Relaxed structures from a DFT study of an adlayer of CO on Si-terminated MnP-type RhSi(011) (axes b < a < c)

They can include metastable forms and reference structures, such as a clean host or a free molecule. Learned potentials proposed many of the starting structures, and made any amorphous part.

A slab (C8O8Rh48Si48), relaxed in rev-vdW-DF2 with the first 48 atoms held:
112
Lattice="13.2151 0 0 -5.5688 11.9845 0 0 0 25" pbc="T T F"
Si 12.645 1.027 6
Si 5.431 1.414 6
Si 7.949 4.023 6
Si 0.735 4.41 6
Si 3.253 7.019 6
Si 9.255 7.406 6
Si -1.443 10.016 6
Si 4.559 10.403 6
Rh 10.353 0.718 6.726
Rh 1.421 2.201 6.726
Rh 5.657 3.714 6.726
Rh 9.94 5.197 6.726
Rh 0.961 6.71 6.726
Rh 5.244 8.194 6.726
Rh -3.735 9.707 6.726
Rh 0.548 11.19 6.726
Rh 3.475 0.243 6.992
Rh 7.711 1.756 6.992
Rh -1.221 3.239 6.992
Rh 3.015 4.752 6.992
Rh 7.298 6.235 6.992
Rh -1.681 7.748 6.992
Rh 2.602 9.231 6.992
Rh 6.838 10.744 6.992
Si 3.701 2.543 7.718
Si 9.702 2.93 7.718
Si -0.995 5.539 7.718
Si 5.006 5.926 7.718
Si 7.524 8.535 7.718
Si 0.31 8.922 7.718
Si 2.828 11.531 7.718
Si -4.386 11.918 7.718
Si 0.161 2.173 8.795
Si 6.162 2.559 8.795
Si 8.68 5.169 8.795
Si 1.466 5.556 8.795
Si 3.984 8.165 8.795
Si -3.23 8.552 8.795
Si -0.712 11.161 8.795
Si 5.289 11.548 8.795
Rh 6.848 0.35 9.521
Rh 11.084 1.863 9.521
Rh 2.152 3.346 9.521
Rh 6.388 4.859 9.521
Rh -2.544 6.343 9.521
Rh 1.692 7.856 9.521
Rh 5.975 9.339 9.521
Rh -3.004 10.852 9.521
Rh -0.476 4.404 9.747
Rh 3.756 5.911 9.743
Rh 3.347 10.396 9.747
Rh 7.58 11.903 9.743
Rh 4.212 1.418 9.765
Rh 8.455 2.897 9.788
Rh 8.035 7.411 9.765
Rh -0.937 8.889 9.788
Si 9.166 0.674 10.545
Si 4.439 3.709 10.476
Si 10.432 4.08 10.517
Si -0.226 6.666 10.545
Si 8.262 9.701 10.476
Si 1.04 10.072 10.517
Si 1.902 1.097 10.557
Si 5.725 7.089 10.557
Si 5.588 0.418 11.562
Si 11.725 0.772 11.611
Si 0.944 3.433 11.619
Si 7.04 3.835 11.583
Si 9.411 6.411 11.562
Si 2.333 6.765 11.611
Si 4.768 9.425 11.619
Si -2.352 9.828 11.583
Rh 3.325 0.187 12.327
Rh -1.368 3.171 12.25
Rh 3.071 4.563 12.279
Rh 7.148 6.179 12.326
Rh 2.455 9.164 12.25
Rh 6.894 10.555 12.279
Rh 7.641 1.599 12.407
Rh -1.751 7.591 12.407
Rh 5.086 2.603 12.7
Rh 8.91 8.595 12.7
Rh 0.68 1.191 12.84
Rh 9.191 4.174 12.847
Rh 0.365 5.601 12.836
Rh 4.504 7.183 12.84
Rh -0.201 10.166 12.848
Rh 4.189 11.593 12.836
Si -1.957 5.295 13.008
Si 1.866 11.288 13.008
Si 9.974 1.956 13.051
Si 2.766 2.347 13.119
Si 5.274 4.95 13.074
Si 0.582 7.949 13.051
Si 6.589 8.339 13.119
Si -4.118 10.943 13.074
C 6.429 1.947 14.091
C -2.962 7.939 14.091
C -0.072 1.341 14.595
C 8.503 4.46 14.607
C 0.823 4.978 14.588
C 3.752 7.332 14.595
C -0.888 10.454 14.608
C 4.646 10.969 14.588
O 6.495 1.821 15.252
O -2.897 7.814 15.252
O -0.512 1.457 15.653
O 1.103 4.635 15.651
O 8.154 4.666 15.685
O 3.311 7.447 15.654
O 4.925 10.625 15.651
O -1.237 10.659 15.686

A slab (C12O12Rh48Si48), relaxed in rev-vdW-DF2 with the first 48 atoms held:
120
Lattice="13.2151 0 0 -5.5688 11.9845 0 0 0 25" pbc="T T F"
Si 12.645 1.027 6
Si 5.431 1.414 6
Si 7.949 4.023 6
Si 0.735 4.41 6
Si 3.253 7.019 6
Si 9.255 7.406 6
Si -1.443 10.016 6
Si 4.559 10.403 6
Rh 10.353 0.718 6.726
Rh 1.421 2.201 6.726
Rh 5.657 3.714 6.726
Rh 9.94 5.197 6.726
Rh 0.961 6.71 6.726
Rh 5.244 8.194 6.726
Rh -3.735 9.707 6.726
Rh 0.548 11.19 6.726
Rh 3.475 0.243 6.992
Rh 7.711 1.756 6.992
Rh -1.221 3.239 6.992
Rh 3.015 4.752 6.992
Rh 7.298 6.235 6.992
Rh -1.681 7.748 6.992
Rh 2.602 9.231 6.992
Rh 6.838 10.744 6.992
Si 3.701 2.543 7.718
Si 9.702 2.93 7.718
Si -0.995 5.539 7.718
Si 5.006 5.926 7.718
Si 7.524 8.535 7.718
Si 0.31 8.922 7.718
Si 2.828 11.531 7.718
Si -4.386 11.918 7.718
Si 0.161 2.173 8.795
Si 6.162 2.559 8.795
Si 8.68 5.169 8.795
Si 1.466 5.556 8.795
Si 3.984 8.165 8.795
Si -3.23 8.552 8.795
Si -0.712 11.161 8.795
Si 5.289 11.548 8.795
Rh 6.848 0.35 9.521
Rh 11.084 1.863 9.521
Rh 2.152 3.346 9.521
Rh 6.388 4.859 9.521
Rh -2.544 6.343 9.521
Rh 1.692 7.856 9.521
Rh 5.975 9.339 9.521
Rh -3.004 10.852 9.521
Rh 3.757 5.904 9.744
Rh 4.22 1.406 9.752
Rh 8.463 2.932 9.772
Rh -0.479 4.407 9.763
Rh 8.042 7.407 9.755
Rh -0.934 8.919 9.763
Rh 3.347 10.405 9.768
Rh 7.586 11.914 9.764
Si 9.13 0.707 10.488
Si 1.921 1.085 10.48
Si 4.45 3.68 10.514
Si 10.445 4.088 10.492
Si -0.257 6.695 10.493
Si 5.722 7.081 10.507
Si 8.279 9.682 10.514
Si 1.033 10.09 10.523
Si 5.607 0.398 11.624
Si 11.646 0.76 11.597
Si 0.873 3.42 11.578
Si 6.952 3.714 11.579
Si 9.443 6.386 11.601
Si 2.307 6.759 11.588
Si 4.708 9.38 11.577
Si -2.448 9.737 11.615
Rh 3.274 0.157 12.237
Rh 3.019 4.546 12.244
Rh 7.103 6.145 12.231
Rh 7.714 1.51 12.25
Rh -1.444 3.14 12.259
Rh -1.67 7.522 12.257
Rh 2.394 9.143 12.271
Rh 6.845 10.522 12.254
Rh 0.616 1.16 12.747
Rh 9.125 4.137 12.703
Rh 4.173 11.523 12.709
Rh 5.047 2.569 12.82
Rh 0.352 5.542 12.766
Rh 4.459 7.154 12.835
Rh 8.86 8.528 12.754
Rh -0.254 10.138 12.755
Si 2.703 2.315 12.992
Si 5.224 4.934 13.029
Si 0.539 7.913 13.022
Si 6.521 8.314 13.016
Si 9.897 1.934 13.208
Si -1.983 5.302 13.202
Si -4.171 10.927 13.196
Si 1.838 11.311 13.214
C 8.3 4.449 14.384
C 4.876 10.948 14.377
C -0.065 1.521 14.473
C 0.993 4.965 14.453
C 9.209 7.961 14.54
C 5.401 2.032 14.614
C 3.699 7.38 14.569
C -0.893 10.177 14.551
C 9.876 1.952 15.094
C -1.995 5.319 15.092
C -4.078 11.009 15.081
C 1.924 11.425 15.095
O 7.892 4.607 15.456
O 1.333 4.685 15.522
O 5.219 10.707 15.457
O -0.35 1.754 15.571
O 3.295 7.55 15.637
O 5.608 1.798 15.726
O 9.404 7.713 15.652
O -1.179 10.221 15.671
O 9.823 2.01 16.239
O -1.941 5.307 16.237
O -4.024 11.117 16.221
O 2.062 11.518 16.231

A slab (C12O12Rh48Si48), relaxed in rev-vdW-DF2 with the first 48 atoms held:
120
Lattice="13.2151 0 0 -5.5688 11.9845 0 0 0 25" pbc="T T F"
Si 12.645 1.027 6
Si 5.431 1.414 6
Si 7.949 4.023 6
Si 0.735 4.41 6
Si 3.253 7.019 6
Si 9.255 7.406 6
Si -1.443 10.016 6
Si 4.559 10.403 6
Rh 10.353 0.718 6.726
Rh 1.421 2.201 6.726
Rh 5.657 3.714 6.726
Rh 9.94 5.197 6.726
Rh 0.961 6.71 6.726
Rh 5.244 8.194 6.726
Rh -3.735 9.707 6.726
Rh 0.548 11.19 6.726
Rh 3.475 0.243 6.992
Rh 7.711 1.756 6.992
Rh -1.221 3.239 6.992
Rh 3.015 4.752 6.992
Rh 7.298 6.235 6.992
Rh -1.681 7.748 6.992
Rh 2.602 9.231 6.992
Rh 6.838 10.744 6.992
Si 3.701 2.543 7.718
Si 9.702 2.93 7.718
Si -0.995 5.539 7.718
Si 5.006 5.926 7.718
Si 7.524 8.535 7.718
Si 0.31 8.922 7.718
Si 2.828 11.531 7.718
Si -4.386 11.918 7.718
Si 0.161 2.173 8.795
Si 6.162 2.559 8.795
Si 8.68 5.169 8.795
Si 1.466 5.556 8.795
Si 3.984 8.165 8.795
Si -3.23 8.552 8.795
Si -0.712 11.161 8.795
Si 5.289 11.548 8.795
Rh 6.848 0.35 9.521
Rh 11.084 1.863 9.521
Rh 2.152 3.346 9.521
Rh 6.388 4.859 9.521
Rh -2.544 6.343 9.521
Rh 1.692 7.856 9.521
Rh 5.975 9.339 9.521
Rh -3.004 10.852 9.521
Rh 3.757 5.904 9.744
Rh 4.22 1.406 9.753
Rh 8.463 2.932 9.772
Rh -0.479 4.407 9.763
Rh 8.042 7.407 9.756
Rh -0.934 8.919 9.764
Rh 3.347 10.404 9.768
Rh 7.586 11.913 9.764
Si 9.129 0.706 10.488
Si 1.921 1.085 10.48
Si 4.449 3.679 10.512
Si 10.445 4.088 10.491
Si -0.258 6.695 10.494
Si 5.722 7.081 10.507
Si 8.278 9.682 10.512
Si 1.033 10.089 10.521
Si 5.605 0.395 11.623
Si 11.644 0.756 11.597
Si 0.872 3.417 11.578
Si 6.95 3.711 11.578
Si 9.441 6.383 11.6
Si 2.305 6.756 11.588
Si 4.707 9.377 11.577
Si -2.45 9.734 11.614
Rh 3.272 0.155 12.238
Rh 7.711 1.507 12.249
Rh 3.017 4.544 12.243
Rh 7.102 6.142 12.23
Rh -1.446 3.137 12.257
Rh -1.671 7.519 12.258
Rh 2.392 9.14 12.27
Rh 6.844 10.519 12.253
Rh 0.613 1.157 12.747
Rh 9.122 4.133 12.7
Rh 4.17 11.518 12.708
Rh 5.045 2.566 12.818
Rh 0.351 5.539 12.765
Rh 4.457 7.151 12.834
Rh 8.859 8.523 12.751
Rh -0.258 10.134 12.752
Si 2.7 2.313 12.992
Si 5.222 4.931 13.027
Si 0.538 7.91 13.023
Si 6.52 8.311 13.018
Si 9.895 1.931 13.206
Si -1.984 5.299 13.2
Si -4.174 10.924 13.195
Si 1.835 11.308 13.213
C 8.29 4.436 14.38
C 4.862 10.936 14.378
C -0.075 1.51 14.472
C 0.984 4.956 14.453
C 9.227 7.939 14.527
C -0.911 10.177 14.543
C 5.397 2.023 14.611
C 3.694 7.368 14.568
C 9.855 1.929 15.092
C -2.011 5.246 15.09
C -4.115 10.977 15.084
C 1.908 11.402 15.095
O 7.875 4.585 15.45
O 1.32 4.669 15.521
O 5.2 10.685 15.458
O -0.369 1.735 15.569
O 3.286 7.531 15.635
O 9.437 7.669 15.631
O 5.601 1.783 15.721
O -1.212 10.223 15.658
O 9.785 1.968 16.237
O -1.971 5.167 16.233
O -4.093 11.055 16.227
O 2.032 11.476 16.233

A slab (C12O12Rh48Si48), relaxed in rev-vdW-DF2 with the first 48 atoms held:
120
Lattice="13.2151 0 0 -5.5688 11.9845 0 0 0 25" pbc="T T F"
Si 12.645 1.027 6
Si 5.431 1.414 6
Si 7.949 4.023 6
Si 0.735 4.41 6
Si 3.253 7.019 6
Si 9.255 7.406 6
Si -1.443 10.016 6
Si 4.559 10.403 6
Rh 10.353 0.718 6.726
Rh 1.421 2.201 6.726
Rh 5.657 3.714 6.726
Rh 9.94 5.197 6.726
Rh 0.961 6.71 6.726
Rh 5.244 8.194 6.726
Rh -3.735 9.707 6.726
Rh 0.548 11.19 6.726
Rh 3.475 0.243 6.992
Rh 7.711 1.756 6.992
Rh -1.221 3.239 6.992
Rh 3.015 4.752 6.992
Rh 7.298 6.235 6.992
Rh -1.681 7.748 6.992
Rh 2.602 9.231 6.992
Rh 6.838 10.744 6.992
Si 3.701 2.543 7.718
Si 9.702 2.93 7.718
Si -0.995 5.539 7.718
Si 5.006 5.926 7.718
Si 7.524 8.535 7.718
Si 0.31 8.922 7.718
Si 2.828 11.531 7.718
Si -4.386 11.918 7.718
Si 0.161 2.173 8.795
Si 6.162 2.559 8.795
Si 8.68 5.169 8.795
Si 1.466 5.556 8.795
Si 3.984 8.165 8.795
Si -3.23 8.552 8.795
Si -0.712 11.161 8.795
Si 5.289 11.548 8.795
Rh 6.848 0.35 9.521
Rh 11.084 1.863 9.521
Rh 2.152 3.346 9.521
Rh 6.388 4.859 9.521
Rh -2.544 6.343 9.521
Rh 1.692 7.856 9.521
Rh 5.975 9.339 9.521
Rh -3.004 10.852 9.521
Rh 4.221 1.413 9.753
Rh 8.461 2.937 9.777
Rh -0.479 4.405 9.76
Rh 3.763 5.915 9.757
Rh 8.041 7.399 9.755
Rh -0.932 8.913 9.761
Rh 3.346 10.407 9.771
Rh 7.581 11.903 9.75
Si 9.133 0.711 10.49
Si 1.899 1.093 10.505
Si 4.451 3.687 10.511
Si 10.443 4.091 10.494
Si -0.262 6.69 10.494
Si 5.743 7.073 10.483
Si 8.278 9.674 10.512
Si 1.035 10.086 10.519
Si 5.62 0.379 11.611
Si 11.663 0.774 11.61
Si 0.871 3.406 11.586
Si 6.926 3.727 11.601
Si 9.425 6.402 11.612
Si 2.277 6.739 11.577
Si 4.708 9.387 11.566
Si -2.42 9.719 11.59
Rh 3.281 0.158 12.231
Rh 3.019 4.527 12.249
Rh 7.091 6.138 12.241
Rh 6.844 10.535 12.242
Rh 7.718 1.512 12.255
Rh -1.441 3.149 12.258
Rh -1.677 7.514 12.256
Rh 2.389 9.129 12.268
Rh 9.121 4.139 12.703
Rh 4.17 11.513 12.703
Rh 0.63 1.159 12.817
Rh 5.036 2.535 12.755
Rh 0.354 5.546 12.772
Rh 4.442 7.151 12.759
Rh 8.867 8.551 12.816
Rh -0.256 10.13 12.757
Si 2.693 2.322 13.001
Si 0.525 7.915 13.043
Si 6.527 8.302 13.007
Si -4.159 10.92 13.014
Si 9.907 1.931 13.195
Si 5.207 4.933 13.205
Si -1.986 5.302 13.203
Si 1.839 11.305 13.212
C 8.396 4.399 14.431
C 1.024 4.964 14.447
C 3.642 7.533 14.435
C 4.82 10.913 14.382
C 5.392 1.96 14.536
C -1.035 10.28 14.493
C -0.005 1.313 14.606
C 9.232 8.007 14.605
C 9.923 1.905 15.08
C 5.162 4.984 15.099
C -1.97 5.319 15.092
C 1.892 11.36 15.098
O 8.071 4.556 15.533
O 1.371 4.692 15.517
O 3.264 7.741 15.509
O 5.152 10.631 15.455
O 5.59 1.709 15.647
O -1.458 10.39 15.562
O -0.299 1.453 15.714
O 9.445 7.756 15.711
O 9.902 1.924 16.228
O 5.088 5.061 16.239
O -1.89 5.304 16.236
O 1.993 11.408 16.239

A slab (C16O16Rh48Si48), relaxed in rev-vdW-DF2 with the first 48 atoms held:
128
Lattice="13.2151 0 0 -5.5688 11.9845 0 0 0 25" pbc="T T F"
Si 12.645 1.027 6
Si 5.431 1.414 6
Si 7.949 4.023 6
Si 0.735 4.41 6
Si 3.253 7.019 6
Si 9.255 7.406 6
Si -1.443 10.016 6
Si 4.559 10.403 6
Rh 10.353 0.718 6.726
Rh 1.421 2.201 6.726
Rh 5.657 3.714 6.726
Rh 9.94 5.197 6.726
Rh 0.961 6.71 6.726
Rh 5.244 8.194 6.726
Rh -3.735 9.707 6.726
Rh 0.548 11.19 6.726
Rh 3.475 0.243 6.992
Rh 7.711 1.756 6.992
Rh -1.221 3.239 6.992
Rh 3.015 4.752 6.992
Rh 7.298 6.235 6.992
Rh -1.681 7.748 6.992
Rh 2.602 9.231 6.992
Rh 6.838 10.744 6.992
Si 3.701 2.543 7.718
Si 9.702 2.93 7.718
Si -0.995 5.539 7.718
Si 5.006 5.926 7.718
Si 7.524 8.535 7.718
Si 0.31 8.922 7.718
Si 2.828 11.531 7.718
Si -4.386 11.918 7.718
Si 0.161 2.173 8.795
Si 6.162 2.559 8.795
Si 8.68 5.169 8.795
Si 1.466 5.556 8.795
Si 3.984 8.165 8.795
Si -3.23 8.552 8.795
Si -0.712 11.161 8.795
Si 5.289 11.548 8.795
Rh 6.848 0.35 9.521
Rh 11.084 1.863 9.521
Rh 2.152 3.346 9.521
Rh 6.388 4.859 9.521
Rh -2.544 6.343 9.521
Rh 1.692 7.856 9.521
Rh 5.975 9.339 9.521
Rh -3.004 10.852 9.521
Rh 4.225 1.408 9.772
Rh 8.455 2.933 9.773
Rh -0.487 4.403 9.839
Rh 3.76 5.907 9.841
Rh 8.058 7.416 9.784
Rh -0.943 8.906 9.832
Rh 3.341 10.391 9.836
Rh 7.585 11.911 9.829
Si 9.111 0.727 10.452
Si 1.954 1.087 10.465
Si 4.441 3.682 10.533
Si 10.428 4.076 10.527
Si -0.273 6.704 10.472
Si 5.782 7.061 10.47
Si 8.258 9.702 10.468
Si 1.041 10.074 10.526
Si 5.614 0.409 11.613
Si 11.63 0.774 11.559
Si 0.948 3.393 11.567
Si 6.938 3.761 11.614
Si 9.425 6.342 11.581
Si 2.239 6.789 11.566
Si 4.771 9.358 11.563
Si -2.441 9.793 11.59
Rh 7.7 1.526 12.242
Rh 3.278 0.141 12.264
Rh 7.106 6.104 12.272
Rh -1.336 3.035 12.517
Rh 2.88 4.581 12.544
Rh -1.809 7.544 12.462
Rh 2.489 9.049 12.534
Rh 6.726 10.533 12.495
Rh 0.634 1.137 12.593
Rh 0.313 5.574 12.595
Rh 4.46 7.144 12.597
Rh 8.847 8.57 12.588
Rh 4.171 11.527 12.575
Rh 9.198 4.134 12.749
Rh -0.209 10.148 12.742
Rh 5.019 2.603 12.761
Si 9.847 1.881 13.228
Si 2.7 2.249 13.238
Si 0.473 7.905 13.241
Si -4.193 10.934 13.235
Si 1.885 11.32 13.248
Si 5.211 4.976 13.265
Si -1.945 5.259 13.278
Si 6.573 8.213 13.256
C -0.407 2.125 14.089
C 1.697 5.05 14.106
C -3.057 8.021 14.067
C 3.456 8.168 14.101
C 5.533 11.016 14.067
C 5.608 2.097 14.501
C 8.478 4.471 14.48
C -0.892 10.55 14.472
C 9.79 1.794 15.124
C 2.616 2.127 15.133
C 5.216 5.171 15.131
C 0.446 7.85 15.142
C 6.671 8.216 15.132
C -4.2 10.972 15.104
C 2.02 11.345 15.114
C -1.781 5.27 15.157
O -2.974 8.026 15.243
O 5.566 11.049 15.245
O -0.419 2.158 15.268
O 1.708 5.071 15.285
O 3.481 8.214 15.278
O 5.94 1.917 15.596
O 8.183 4.689 15.579
O -1.161 10.814 15.567
O 5.109 5.436 16.244
O -4.32 11.099 16.239
O 2.27 11.296 16.235
O 9.665 1.739 16.26
O 2.597 1.952 16.263
O -1.49 5.183 16.264
O 0.337 7.827 16.28
O 6.886 8.145 16.257

A slab (C16O16Rh48Si48), relaxed in rev-vdW-DF2 with the first 48 atoms held:
128
Lattice="13.2151 0 0 -5.5688 11.9845 0 0 0 25" pbc="T T F"
Si 12.645 1.027 6
Si 5.431 1.414 6
Si 7.949 4.023 6
Si 0.735 4.41 6
Si 3.253 7.019 6
Si 9.255 7.406 6
Si -1.443 10.016 6
Si 4.559 10.403 6
Rh 10.353 0.718 6.726
Rh 1.421 2.201 6.726
Rh 5.657 3.714 6.726
Rh 9.94 5.197 6.726
Rh 0.961 6.71 6.726
Rh 5.244 8.194 6.726
Rh -3.735 9.707 6.726
Rh 0.548 11.19 6.726
Rh 3.475 0.243 6.992
Rh 7.711 1.756 6.992
Rh -1.221 3.239 6.992
Rh 3.015 4.752 6.992
Rh 7.298 6.235 6.992
Rh -1.681 7.748 6.992
Rh 2.602 9.231 6.992
Rh 6.838 10.744 6.992
Si 3.701 2.543 7.718
Si 9.702 2.93 7.718
Si -0.995 5.539 7.718
Si 5.006 5.926 7.718
Si 7.524 8.535 7.718
Si 0.31 8.922 7.718
Si 2.828 11.531 7.718
Si -4.386 11.918 7.718
Si 0.161 2.173 8.795
Si 6.162 2.559 8.795
Si 8.68 5.169 8.795
Si 1.466 5.556 8.795
Si 3.984 8.165 8.795
Si -3.23 8.552 8.795
Si -0.712 11.161 8.795
Si 5.289 11.548 8.795
Rh 6.848 0.35 9.521
Rh 11.084 1.863 9.521
Rh 2.152 3.346 9.521
Rh 6.388 4.859 9.521
Rh -2.544 6.343 9.521
Rh 1.692 7.856 9.521
Rh 5.975 9.339 9.521
Rh -3.004 10.852 9.521
Rh 4.228 1.412 9.771
Rh 8.454 2.932 9.771
Rh -0.486 4.402 9.832
Rh 3.76 5.908 9.832
Rh 8.052 7.404 9.771
Rh -0.938 8.924 9.771
Rh 3.337 10.394 9.832
Rh 7.583 11.9 9.832
Si 9.111 0.727 10.452
Si 1.952 1.079 10.452
Si 4.445 3.683 10.524
Si 10.422 4.085 10.524
Si -0.281 6.719 10.452
Si 5.776 7.071 10.452
Si 8.268 9.675 10.524
Si 1.031 10.077 10.524
Si 5.612 0.389 11.611
Si 11.623 0.776 11.557
Si 0.938 3.378 11.557
Si 6.943 3.755 11.611
Si 9.435 6.381 11.611
Si 2.231 6.769 11.557
Si 4.761 9.37 11.557
Si -2.449 9.747 11.611
Rh 3.269 0.13 12.24
Rh 7.696 1.521 12.24
Rh 7.092 6.122 12.24
Rh -1.696 7.514 12.24
Rh -1.346 3.046 12.513
Rh 2.893 4.557 12.513
Rh 2.477 9.038 12.513
Rh 6.717 10.549 12.512
Rh 0.621 1.141 12.58
Rh 0.337 5.538 12.58
Rh 4.444 7.133 12.58
Rh 4.16 11.53 12.58
Rh 5.022 2.587 12.742
Rh 9.185 4.146 12.742
Rh 8.845 8.579 12.742
Rh -0.207 10.139 12.742
Si 9.843 1.894 13.22
Si 2.702 2.234 13.22
Si 5.206 4.969 13.246
Si -1.948 5.317 13.246
Si 0.451 7.886 13.22
Si 6.526 8.226 13.22
Si -4.186 10.961 13.246
Si 1.876 11.309 13.246
C -0.418 2.151 14.08
C 1.69 5.022 14.08
C 3.406 8.143 14.08
C 5.513 11.014 14.08
C 5.606 2.068 14.478
C 8.469 4.457 14.478
C 9.429 8.061 14.478
C -0.923 10.45 14.478
C 9.786 1.794 15.116
C 2.635 2.143 15.116
C 5.169 5.098 15.114
C -1.815 5.34 15.114
C 0.397 7.788 15.116
C 6.459 8.134 15.116
C -4.222 11.091 15.114
C 2.01 11.328 15.114
O -0.418 2.173 15.259
O 1.711 5.032 15.259
O 3.406 8.166 15.259
O 5.534 11.023 15.259
O 5.931 1.877 15.574
O 8.159 4.671 15.574
O -3.462 7.871 15.574
O -1.232 10.664 15.574
O -1.565 5.292 16.236
O 5.019 5.303 16.236
O -4.372 11.297 16.235
O 2.259 11.277 16.235
O 9.662 1.726 16.251
O 2.627 2.002 16.252
O 0.274 7.721 16.252
O 6.45 7.993 16.251

A slab (C17O17Rh48Si48), relaxed in rev-vdW-DF2 with the first 48 atoms held:
130
Lattice="13.2151 0 0 -5.5688 11.9845 0 0 0 25" pbc="T T F"
Si 12.645 1.027 6
Si 5.431 1.414 6
Si 7.949 4.023 6
Si 0.735 4.41 6
Si 3.253 7.019 6
Si 9.255 7.406 6
Si -1.443 10.016 6
Si 4.559 10.403 6
Rh 10.353 0.718 6.726
Rh 1.421 2.201 6.726
Rh 5.657 3.714 6.726
Rh 9.94 5.197 6.726
Rh 0.961 6.71 6.726
Rh 5.244 8.194 6.726
Rh -3.735 9.707 6.726
Rh 0.548 11.19 6.726
Rh 3.475 0.243 6.992
Rh 7.711 1.756 6.992
Rh -1.221 3.239 6.992
Rh 3.015 4.752 6.992
Rh 7.298 6.235 6.992
Rh -1.681 7.748 6.992
Rh 2.602 9.231 6.992
Rh 6.838 10.744 6.992
Si 3.701 2.543 7.718
Si 9.702 2.93 7.718
Si -0.995 5.539 7.718
Si 5.006 5.926 7.718
Si 7.524 8.535 7.718
Si 0.31 8.922 7.718
Si 2.828 11.531 7.718
Si -4.386 11.918 7.718
Si 0.161 2.173 8.795
Si 6.162 2.559 8.795
Si 8.68 5.169 8.795
Si 1.466 5.556 8.795
Si 3.984 8.165 8.795
Si -3.23 8.552 8.795
Si -0.712 11.161 8.795
Si 5.289 11.548 8.795
Rh 6.848 0.35 9.521
Rh 11.084 1.863 9.521
Rh 2.152 3.346 9.521
Rh 6.388 4.859 9.521
Rh -2.544 6.343 9.521
Rh 1.692 7.856 9.521
Rh 5.975 9.339 9.521
Rh -3.004 10.852 9.521
Rh 4.238 1.424 9.781
Rh 8.455 2.944 9.769
Rh -0.488 4.405 9.837
Rh -0.96 8.881 9.781
Rh 3.329 10.395 9.838
Rh 7.597 11.922 9.822
Rh 3.765 5.915 9.861
Rh 8.047 7.393 9.89
Si 9.11 0.737 10.443
Si 1.971 1.093 10.477
Si 10.428 4.082 10.546
Si -0.265 6.708 10.478
Si 5.773 7.052 10.5
Si 8.267 9.714 10.47
Si 4.453 3.699 10.551
Si 1.011 10.073 10.57
Si 11.673 0.833 11.548
Si 4.765 9.384 11.542
Si 5.65 0.438 11.627
Si 0.972 3.441 11.569
Si 6.989 3.842 11.639
Si 9.502 6.377 11.61
Si 2.255 6.84 11.579
Si -2.344 9.855 11.594
Rh 7.736 1.564 12.243
Rh 3.318 0.189 12.294
Rh 6.772 10.611 12.442
Rh -1.291 3.077 12.538
Rh -1.768 7.614 12.492
Rh 0.674 1.182 12.607
Rh 2.894 4.63 12.56
Rh 0.329 5.62 12.624
Rh 4.494 7.171 12.599
Rh 8.889 8.634 12.605
Rh 2.515 9.089 12.588
Rh 4.195 11.536 12.56
Rh 7.283 6.2 12.721
Rh 5.042 2.647 12.774
Rh 9.229 4.09 12.801
Rh -0.154 10.223 12.844
Si 9.921 1.855 13.198
Si 2.723 2.303 13.246
Si 6.525 8.394 13.219
Si -4.152 10.983 13.236
Si 5.195 5 13.305
Si -1.926 5.292 13.315
Si 0.506 7.951 13.275
Si 1.929 11.381 13.293
C 5.58 11.102 14.022
C -0.331 2.196 14.105
C 1.707 5.096 14.122
C -2.869 8.226 14.064
C 3.43 8.193 14.141
C 5.534 2.037 14.512
C 8.461 3.78 14.529
C 7.903 6.334 14.483
C -0.823 10.63 14.582
C 10.003 1.696 15.098
C 2.643 2.185 15.144
C 6.387 8.478 15.111
C -4.195 11.069 15.104
C 5.152 5.132 15.182
C -1.849 5.381 15.188
C 0.461 7.883 15.178
O -2.81 8.367 15.231
O 5.657 11.157 15.2
C 2.129 11.423 15.154
O -0.302 2.269 15.282
O 1.72 5.116 15.301
O 3.428 8.179 15.32
O 5.767 1.727 15.602
O 7.948 3.63 15.554
O 8.309 6.409 15.566
O -1.102 10.903 15.67
O 10.06 1.559 16.231
O -4.322 11.235 16.233
O 2.626 2.017 16.275
O -1.631 5.334 16.315
O 4.955 5.349 16.293
O 0.315 7.864 16.311
O 6.309 8.52 16.25
O 2.395 11.372 16.272
